Relaxed structures: amorphous Zr50B34Ta8W8

A learned potential made each cell by melting and quenching, and DFT then relaxed it at 0 K.

A cell of the glass, with its volume free (34 B, 8 Ta, 8 W and 50 Zr atoms), relaxed in r2SCAN:
100
Lattice="11.7741 0 0 0 11.7741 0 0 0 11.7741" pbc="T T T"
Zr 7.794 5.118 0.075
Ta 5.718 1.119 0.536
B 7.749 0.287 0.6
Ta 8.572 8.354 0.589
Zr 2.535 4.796 0.744
W 9.752 11.174 0.73
Zr 5.439 6.818 0.819
B 6.432 9.021 0.965
B 10.74 9.127 1.09
Zr 4.21 9.702 1.166
B 4.383 2.998 1.287
Zr 10.757 3.993 1.285
Zr 2.945 0.884 1.531
B 6.112 3.428 1.506
B 0.366 5.974 1.509
B 10.47 1.332 1.777
B 3.309 6.847 1.996
Zr 1.212 8.249 2.065
B 0.212 1.98 2.206
Zr 8.194 2.017 2.166
W 7.14 10.79 2.154
Ta 10.202 6.925 2.358
B 5.019 11.532 2.471
Zr 0.236 11.378 2.608
B 9.591 0.117 2.995
Zr 4.616 4.907 3.081
Zr 7.004 7.891 3.054
Zr 7.824 4.788 3.255
Zr 5.512 1.956 3.403
Zr 1.91 2.909 3.527
Zr 9.565 9.49 3.508
Zr 1.757 5.876 3.825
Zr 2.918 10.676 3.814
Zr 3.963 7.946 4.06
Zr 10.48 2.12 4.201
Zr 10.581 5.001 4.253
B 8.896 6.972 4.343
B 7.629 2.52 4.54
Zr 5.717 10.341 4.687
B 10.544 11.485 4.671
Zr 0.664 9.306 4.821
Zr 8.09 0.146 4.979
B 6.397 3.657 5.008
Ta 6.338 5.865 5.348
Zr 3.838 0.905 5.41
B 3.949 6.093 5.414
B 2.06 2.508 5.844
B 8.778 6.035 5.759
Zr 10.949 7.407 5.872
Zr 0.858 0.473 5.988
Zr 4.023 3.847 6.078
B 10.134 0.666 6.166
Zr 8.05 8.446 6.282
Zr 8.704 3.618 6.411
Zr 0.622 4.332 6.421
Ta 2.206 7.098 6.543
Zr 6.311 1.855 6.824
W 10.362 10.269 6.772
B 7.691 6.155 7.097
B 0.729 10.112 7.087
Zr 3.101 9.831 7.175
Zr 5.162 7.336 7.281
B 0.426 6.338 7.769
Zr 6.169 10.543 7.914
W 2.003 2.618 8.013
Ta 3.862 0.71 8.113
Zr 9.894 6.029 8.058
B 9.846 8.473 8.059
Zr 8.756 0.274 8.337
Zr 10.906 2.04 8.343
Zr 6.503 4.579 8.447
B 8.572 9.632 8.402
B 4.537 2.95 8.515
W 0.453 8.558 8.564
B 7.982 2.617 8.736
B 2.786 7.853 8.69
Zr 3.436 5.219 8.851
B 1.54 6.661 8.962
Zr 1.028 11.526 9.048
Zr 7.772 7.539 9.459
W 6.098 1.494 9.619
B 2.496 9.377 9.58
Zr 0.589 4.515 9.738
Ta 9.493 4.124 9.896
Zr 4.819 8.386 10.036
Ta 10.124 9.611 10.089
B 7.33 3.29 10.206
B 5.621 6.035 10.153
B 10.585 0.07 10.314
W 3.932 11.142 10.324
Zr 3.222 2.306 10.604
Zr 7.116 10.472 10.798
B 4.12 5.825 10.979
Zr 8.919 1.746 11.071
Zr 2.301 7.401 11.131
B 2.159 0.267 11.204
W 5.345 3.931 11.18
Zr 10.927 6.871 11.235
Zr 0.913 10.073 11.478
Zr 0.271 1.592 11.579

A cell of the glass, with its volume free (34 B, 8 Ta, 8 W and 50 Zr atoms), relaxed in r2SCAN:
100
Lattice="11.7903 0 0 0 11.7903 0 0 0 11.7903" pbc="T T T"
B 11.782 4.131 0.055
Zr 2.474 3.903 0.283
Zr 4.742 11.43 0.348
B 3.165 8.186 0.376
Zr 8.381 11.392 0.487
W 1.927 10.316 0.694
Zr 10.102 5.568 0.874
B 10.264 0.907 1.026
Ta 2.236 1.226 1.208
Zr 7.145 4.986 1.413
Zr 4.38 5.866 1.366
W 11.625 2.523 1.537
Zr 10.952 9.35 1.574
B 0.15 0.191 1.726
B 0.454 4.659 1.713
Zr 1.441 6.911 1.66
W 8.705 2.389 1.97
Zr 5.007 2.695 2.02
B 6.258 7.364 1.98
Ta 6.553 9.569 2.261
B 3.297 11.235 2.286
Zr 3.748 8.879 2.615
B 8.706 10.178 2.576
B 4.944 11.178 2.651
Zr 8.612 7.598 2.831
B 11.417 4.125 3.131
Zr 7.029 0.52 3.247
Zr 2.241 4.199 3.322
Ta 1.235 10.705 3.299
Zr 10.148 0.111 3.372
B 7.053 3.128 3.382
B 10.384 2.735 3.451
B 3.534 6.36 3.467
B 0.707 8.454 3.526
Zr 8.834 4.759 4.016
Zr 3.494 1.008 4.134
Ta 0.694 1.587 4.072
Zr 11.208 6.441 4.129
Zr 5.347 4.786 4.407
Zr 5.779 7.55 4.507
W 8.172 9.757 4.717
Zr 5.316 10.47 4.86
Zr 2.306 7.414 5.026
Zr 8.638 2.27 5.199
B 0.082 11.46 5.181
Ta 5.751 2.217 5.446
Zr 11.474 3.728 5.504
Zr 11.095 9.194 5.488
W 8.333 7.297 5.833
Zr 2.231 10.517 5.84
Zr 2.844 3.512 6.316
B 6.832 9.058 6.314
B 9.896 5.565 6.38
Zr 10.096 0.238 6.731
Zr 7.201 11.604 6.68
B 10.236 7.251 6.81
Zr 7.396 4.843 7.073
Zr 1.044 1.228 7.207
B 5.115 3.482 7.204
Zr 0.474 5.946 7.315
W 4.189 1.184 7.501
Zr 4.244 5.961 7.528
Zr 4.531 9.834 7.51
B 0.914 3.602 7.907
B 11.209 8.133 7.866
Zr 1.971 8.232 7.946
Zr 9.056 9.279 8.042
Zr 10.202 3.328 8.092
B 2.47 10.923 8.12
Zr 6.946 2.175 8.307
Zr 6.59 7.758 8.321
B 2.364 2.609 8.483
Zr 0.054 10.474 8.466
B 2.191 4.427 8.779
Zr 9.355 6.143 8.947
B 10.998 1.188 9.075
B 4.26 7.821 9.122
Ta 4.23 3.456 9.358
Ta 9.082 0.127 9.459
B 8.103 4.034 9.477
B 5.047 9.234 9.615
Zr 6.377 11.105 9.667
B 5.066 1.372 9.905
Zr 2.798 0.606 10.009
W 0.188 5.167 9.97
Ta 0.775 2.636 10.104
Zr 6.165 5.446 10.101
W 2.838 9.498 10.105
Zr 11.493 8.088 10.334
Zr 2.736 6.427 10.357
B 9.855 9.998 10.569
Zr 9.723 2.766 11.047
B 8.339 4.835 10.963
Zr 11.591 11.753 11.133
Zr 6.819 2.374 11.286
Zr 8.415 8.047 11.326
B 4.335 2.129 11.446
B 4.928 3.865 11.643
Zr 5.437 8.219 11.596
B 1.617 8.308 11.578

A cell of the glass, with its volume free (34 B, 8 Ta, 8 W and 50 Zr atoms), relaxed in r2SCAN:
100
Lattice="11.8213 0 0 0 11.8213 0 0 0 11.8213" pbc="T T T"
B 6.19 3.968 0.054
Zr 10.268 10.907 0.143
Zr 5.51 1.742 0.25
Zr 9.849 5.463 0.436
B 2.296 6.319 0.413
Zr 6.511 6.41 0.422
Zr 10.786 2.111 0.624
B 1.419 2.514 0.988
B 8.561 7.869 0.972
Zr 10.937 8.279 1.232
Zr 4.224 11.137 1.256
W 7.855 3.829 1.492
B 5.296 4.076 1.46
Ta 7.891 0.414 1.705
B 7.148 8.286 1.696
Zr 1.376 11.702 1.804
Zr 0.6 4.707 1.883
W 3.445 2.718 1.988
Zr 3.673 5.867 2.277
Zr 1.9 8.091 2.28
B 10.054 3.577 2.501
B 8.969 2.221 2.615
B 1.35 2.301 2.668
Zr 5.158 8.655 2.708
B 9.859 5.173 2.898
Ta 6.421 2.227 2.954
Zr 8.595 9.569 3.022
Zr 7.852 6.561 3.151
B 1.388 5.988 3.593
Zr 11.136 1.688 3.746
Zr 11.075 7.247 3.728
Zr 11.66 10.268 3.748
B 4.245 2.295 3.883
Zr 5.562 4.516 4.054
Zr 5.302 0.051 4.268
Zr 2.411 0.753 4.4
Ta 8.463 3.849 4.387
Zr 2.394 3.931 4.406
Zr 8.353 0.492 4.499
Zr 11.264 4.685 5.002
Zr 3.046 9.768 5.091
B 6.918 2.301 5.305
Zr 5.267 7.072 5.505
B 7.401 5.821 5.62
Zr 2.213 6.824 5.567
B 0.691 8.973 5.617
Zr 6.495 9.683 5.564
W 8.481 7.714 5.695
Zr 4.393 2.439 6.186
B 4.156 4.953 6.181
Zr 9.832 10.118 6.226
Zr 0.991 2.344 6.392
W 11.045 7.467 6.405
Ta 9.277 2.314 6.475
B 2.762 4.36 6.949
Zr 6.673 4.046 7.05
Zr 6.666 0.572 7.198
Zr 0.697 11.28 7.195
W 3.699 11.71 7.174
B 10.967 3.508 7.319
Zr 9.339 5.444 7.468
B 9.304 7.949 7.833
B 10.995 1.832 7.857
B 4.305 4.169 7.865
Zr 0.567 5.296 7.941
Ta 1.203 8.492 7.875
Zr 4.559 8.992 7.935
Ta 6.846 6.877 8.012
Zr 3.386 6.334 8.429
Zr 7.551 9.634 8.427
Ta 9.438 0.292 8.46
B 7.889 2.307 8.553
B 0.261 2.984 8.618
B 10.821 7.163 8.625
B 2.533 10.292 8.578
Zr 2.569 2.577 8.761
B 5.387 5.02 8.918
W 10.671 9.582 8.944
B 2.198 0.099 9.111
Zr 5.397 2.405 9.247
Zr 9.979 3.299 9.55
B 2.761 8.865 9.58
W 0.097 0.965 9.661
B 10.662 5.767 9.77
B 5.442 6.45 9.913
B 6.3 7.984 10.032
Zr 4.387 11.11 10
Zr 7.423 4.519 10.091
B 8.88 10.462 10.108
Zr 9.085 7.708 10.33
W 1.208 10.33 10.453
Zr 7.886 0.899 10.637
Zr 0.814 7.211 10.551
Zr 0.832 4.028 10.823
B 11.254 9.062 10.955
Zr 4.005 4.68 11.141
Ta 2.544 1.245 11.314
Zr 3.985 8.051 11.458
B 0.427 0.288 11.644
Zr 6.966 9.771 11.706

A cell of the glass, with its volume free (34 B, 8 Ta, 8 W and 50 Zr atoms), relaxed in r2SCAN:
100
Lattice="11.7892 0 0 0 11.7892 0 0 0 11.7892" pbc="T T T"
B 2.705 1.278 0.247
Zr 8.452 4.774 0.165
B 11.355 1.666 0.332
Zr 1.478 10.334 0.308
Zr 9.991 11.375 0.323
Zr 5.377 1.609 0.479
B 8.065 1.973 0.518
Zr 1.588 7.2 0.56
B 9.355 8.955 0.596
Zr 0.965 3.66 0.671
Zr 4.32 5.147 0.757
B 10.982 9.175 1.24
Zr 7.047 9.429 1.245
W 9.898 2.158 1.813
Ta 10.17 7.102 1.769
Zr 4.296 8.092 1.872
B 11.445 10.559 2.03
Zr 0.907 0.803 2.05
Zr 4.027 11.203 2.08
B 0.217 5.908 2.333
Zr 3.281 2.666 2.438
Zr 6.741 3.348 2.494
Zr 7.451 0.36 2.56
Zr 7.022 6.427 2.561
B 5.266 1.35 2.828
Zr 9.774 4.654 2.969
Zr 0.819 8.884 3.063
Zr 2.431 6.236 3.214
Ta 10.28 11.688 3.541
Zr 9.292 9.141 3.584
Zr 0.723 3.786 3.68
B 11.178 1.851 3.944
B 9.107 6.79 3.87
B 4.975 2.528 3.972
Zr 5.991 9.73 4.449
B 6.899 4.75 4.529
Zr 4.54 4.946 4.476
Zr 8.859 2.226 4.602
B 4.631 7.456 4.644
Zr 3.093 9.592 4.661
W 4.57 0.49 4.838
Zr 1.685 0.9 4.994
B 3.703 2.629 5.099
Zr 11.395 6.632 5.063
Ta 7.067 7.164 5.26
B 8.073 9.14 5.617
Ta 6.213 2.825 5.787
W 2.059 3.958 6.011
Zr 8.714 5.035 6.021
Zr 11.645 9.832 5.989
Ta 8.445 11.231 5.966
W 10.895 0.756 6.113
B 4.889 8.259 6.197
B 6.286 5.127 6.258
B 5.085 6.481 6.39
Zr 2.641 6.953 6.354
Zr 11.087 3.594 6.512
B 0.949 1.965 7.032
W 6.094 0.378 7.056
B 0.8 5.431 7.302
B 10.6 5.928 7.347
W 6.705 9.247 7.319
Zr 3.561 1.833 7.406
Zr 4.023 10.248 7.392
Zr 9.405 8.212 7.518
Zr 8.546 2.056 7.656
B 6.904 4.028 7.679
Zr 4.369 4.57 7.737
W 0.307 7.54 7.972
Zr 1.329 11.59 8.006
B 6.076 2.445 8.062
B 11.331 1.586 8.159
B 7.692 11.061 8.272
Zr 6.941 6.369 8.395
Ta 4.598 7.555 8.59
B 11.716 9.633 8.594
B 11.532 5.294 8.704
Zr 10.039 11.346 8.792
Ta 9.082 4.735 8.878
B 6.056 10.794 8.875
Zr 1.063 3.264 9.031
B 10.43 6.595 9.056
Zr 2.19 5.86 9.582
Zr 2.208 8.915 9.63
Zr 4.022 0.459 9.885
B 8.972 6.864 10.038
B 0.206 10.637 10.027
Zr 6.349 3.667 10.143
B 4.63 5.614 10.071
Zr 7.911 9.245 10.08
Zr 7.341 0.594 10.23
Zr 9.992 2.441 10.455
W 0.902 0.926 10.648
Ta 3.445 3.228 10.618
Zr 10.956 8.509 10.606
Zr 4.928 9.648 10.844
B 3.891 7.116 10.889
Zr 11.106 5.572 11.104
Zr 6.355 6.924 11.344
B 8.845 7.447 11.689

A cell of the glass, with its volume free (34 B, 8 Ta, 8 W and 50 Zr atoms), relaxed in r2SCAN:
100
Lattice="11.7893 0 0 0 11.7893 0 0 0 11.7893" pbc="T T T"
Ta 8.352 6.825 0.038
B 11.374 1.187 0.393
W 3.181 9.362 0.367
Zr 7.04 11.786 0.404
B 4.324 7.215 0.768
Zr 10.703 8.393 0.872
B 9.309 4.969 1.127
W 10.617 3.172 1.221
Zr 1.786 7.303 1.199
Zr 0.783 10.585 1.181
Zr 4.289 2.641 1.323
Zr 7.551 2.955 1.474
B 5.845 7.039 1.636
B 5.331 10.54 1.846
Zr 9.738 0.274 1.925
B 5.262 0.577 1.914
Zr 1.23 1.673 2.142
Zr 7.304 9.016 2.239
Zr 1.339 4.482 2.478
W 4.345 8.468 2.7
B 9.346 4.201 2.818
Zr 4.391 5.232 2.781
B 2.163 9.239 2.84
B 9.468 2.444 2.928
Zr 7.729 5.9 2.881
Zr 10.857 6.279 2.91
B 0.457 8.568 2.978
Zr 3.378 11.484 3.082
Ta 6.884 0.015 3.311
B 6.285 3.909 3.412
B 5.83 7.04 3.408
B 2.969 3.043 3.509
Zr 9.918 9.295 3.461
B 5.416 10.14 3.655
W 11.085 3.443 4.072
Zr 2.055 7.201 4.29
W 8.004 3.059 4.4
B 9.423 4.99 4.491
Zr 0.714 10.492 4.539
Zr 4.95 2.238 4.569
B 4.517 7.027 4.581
B 11.62 8.011 4.682
W 1.704 2.044 5.033
Zr 10.235 1.078 5.057
Zr 6.572 8.387 5.133
B 7.116 1.172 5.295
Zr 3.461 9.504 5.407
Zr 8.503 10.484 5.38
B 3.016 0.31 5.475
Zr 6.304 5.293 5.527
Ta 9.255 7.22 5.546
Zr 3.112 4.614 5.574
B 10.814 8.978 5.842
Zr 11.676 5.721 5.992
B 11.678 2.92 6.081
Zr 5.555 11.33 6.107
Zr 9.459 3.846 6.72
W 1.103 8.563 6.799
B 7.42 6.786 7.103
Zr 4.395 7.331 7.123
W 8.315 0.581 7.163
Zr 6.648 2.726 7.298
B 10.698 8.103 7.423
Zr 1.443 11.401 7.39
Zr 3.784 1.305 7.741
B 7.466 5.088 7.732
Zr 10.41 10.531 7.688
Zr 1.492 3.446 7.819
Zr 7.368 9.082 8.041
Zr 10.858 1.782 8.204
Zr 4.491 4.659 8.541
Zr 1.501 6.267 8.507
Zr 9.573 6.351 8.526
B 11.132 4.447 8.825
B 8.365 1.89 8.959
B 9.778 8.651 8.968
Zr 3.678 9.907 8.965
B 1.488 1.45 9.065
B 5.36 8.309 9.113
B 9.162 0.319 9.235
Ta 6.66 6.46 9.34
Zr 6.584 11.744 9.297
B 2.401 0.203 9.687
B 8.345 7.988 9.891
Zr 0.378 8.776 9.859
Zr 8.745 4.128 10.094
Ta 3.352 2.513 10.174
Ta 3.749 7.211 10.241
Ta 0.069 0.027 10.262
Zr 6.242 2.551 10.479
B 9.991 7.763 10.478
Zr 0.419 2.954 10.686
B 2.004 10.675 10.749
Zr 9.218 10.126 10.796
Ta 9.318 1.558 11.103
Zr 11.2 5.732 11.33
Zr 2.65 4.865 11.415
Zr 6.002 8.846 11.355
Zr 3.946 0.052 11.633
Zr 5.645 5.279 11.711

A cell of the glass, with its volume free (34 B, 8 Ta, 8 W and 50 Zr atoms), relaxed in r2SCAN:
100
Lattice="11.7832 0 0 0 11.7832 0 0 0 11.7832" pbc="T T T"
Zr 2.531 4.125 0.509
W 9.417 5.069 0.532
Zr 6.722 6.211 0.485
Zr 0.547 6.602 0.451
Zr 3.917 6.908 0.48
Zr 9.261 7.861 0.5
Ta 0.807 9.885 0.561
B 4.944 4.599 0.731
Zr 1.286 1.138 0.991
Zr 9.777 2.175 0.966
W 6.724 0.212 1.191
Zr 3.789 10.689 1.394
B 0.276 3.34 1.483
Zr 6.973 3.378 1.71
B 7.077 8.34 1.701
B 6.263 9.904 1.694
B 8.759 0.166 1.797
B 4.458 3.473 1.888
B 2.349 5.97 2.083
B 10.198 6.323 2.271
Zr 2.335 8.335 2.527
B 1.495 10.761 2.55
Zr 11.037 8.538 2.645
B 5.759 10.916 2.946
Zr 10.862 11.651 2.869
Zr 4.823 1.499 3.028
B 11.698 2.468 2.979
Ta 2.333 3.223 3.142
Zr 0.444 5.236 3.144
Zr 4.441 5.509 3.122
Ta 5.324 8.577 3.224
Zr 8.217 9.943 3.175
Zr 9.439 4.155 3.422
Zr 7.882 6.808 3.5
Zr 7.929 1.397 3.764
W 1.581 0.816 3.883
B 10.307 1.976 3.984
Ta 0.825 9.963 4.637
Zr 3.575 10.766 4.584
B 10.38 9.605 4.836
B 5.748 7.024 4.912
Zr 6.376 4.052 5.046
Zr 2.556 7.484 4.992
B 6.808 8.501 4.987
Zr 10.819 6.972 5.265
Zr 6.513 11.107 5.304
B 5.892 1.659 5.356
B 9.433 2.599 5.382
Zr 0.117 2.974 5.526
Zr 3.58 2.338 5.608
Zr 10.046 0.156 5.807
Ta 8.661 9.189 6.243
Zr 2.01 4.884 6.387
B 2.209 9.62 6.48
Ta 4.622 5.87 6.581
W 7.167 6.884 6.627
Zr 4.851 8.804 6.592
Zr 1.339 0.183 6.775
Zr 9.021 4.772 6.771
B 9.926 2.493 6.984
Ta 11.495 9.256 7.106
Zr 7.453 2.06 7.228
B 8.048 11.366 7.185
B 9.796 7.436 7.426
B 1.973 2.579 7.47
B 6.572 4.873 7.593
Zr 5.093 0.198 7.705
B 3.152 1.383 7.653
Zr 2.267 7.691 7.913
W 11.585 1.915 8.327
Zr 11.401 5.67 8.307
Zr 4.421 3.548 8.412
B 9.486 8.887 8.404
B 1.293 3.648 8.616
Zr 7.074 9.672 8.573
W 2.654 10.506 8.61
W 9.794 11.106 8.564
B 4.69 9.502 8.985
W 9.467 2.862 9.197
Zr 5.325 6.826 9.221
B 5.901 1.938 9.335
Zr 8.482 6.901 9.436
Zr 2.361 5.53 9.73
Zr 2.429 1.677 9.828
Zr 11.384 8.449 9.897
Ta 0.397 11.376 9.894
B 9.671 4.856 9.993
B 9.012 9.262 10.021
Zr 7.12 4.017 10.06
B 10.265 1.051 10.181
Zr 7.675 0.773 10.287
B 10.564 6.115 10.622
Zr 2.931 8.881 10.639
Zr 4.817 11.448 10.554
Zr 11.716 3.642 10.768
B 4.698 4.921 10.822
B 2.358 11.225 11.051
Zr 6.489 9.176 11.308
Zr 4.917 2.346 11.538
Zr 9.803 10.872 11.669
